Relaxed crystal structures

ZnSe2 (P-421m), relaxed in r2SCAN:
{"group": "P-42_1m", "cell": {"a": 5.332, "c": 5.425}, "sites": [["Zn", "2a", 0, 0, 0], ["Se", "4e", 0.1582, 0.6582, 0.2611]]}

Cu2ZnSiSe2S2 (P1), relaxed in r2SCAN:
{"group": "P1", "cell": {"a": 5.411, "b": 5.412, "c": 6.572, "alpha": 65.14, "beta": 65.71, "gamma": 90}, "sites": [["Cu", "1a", 0, 0, 0], ["Cu", "1a", 0.7246, 0.2176, 0.4999], ["Zn", "1a", 0.2245, 0.7639, 0.5004], ["Si", "1a", 0.4619, 0.498, 0.0005], ["S", "1a", 0.1151, 0.1457, 0.2371], ["Se", "1a", 0.597, 0.6122, 0.2438], ["S", "1a", 0.3557, 0.8543, 0.7646], ["Se", "1a", 0.8299, 0.3736, 0.7563]]}

Cu2ZnSiSe2S2 (C2), relaxed in r2SCAN:
{"group": "C2", "cell": {"a": 7.601, "b": 10.65, "c": 5.398, "beta": 134.55}, "sites": [["Cu", "2a", 0, 0, 0], ["Si", "2a", 0, 0.4909, 0], ["Cu", "2b", 0, 0.2217, 0.5], ["Zn", "2b", 0, 0.7308, 0.5], ["S", "4c", 0.2641, 0.1072, 0.9966], ["Se", "4c", 0.2628, 0.8672, 0.5137]]}
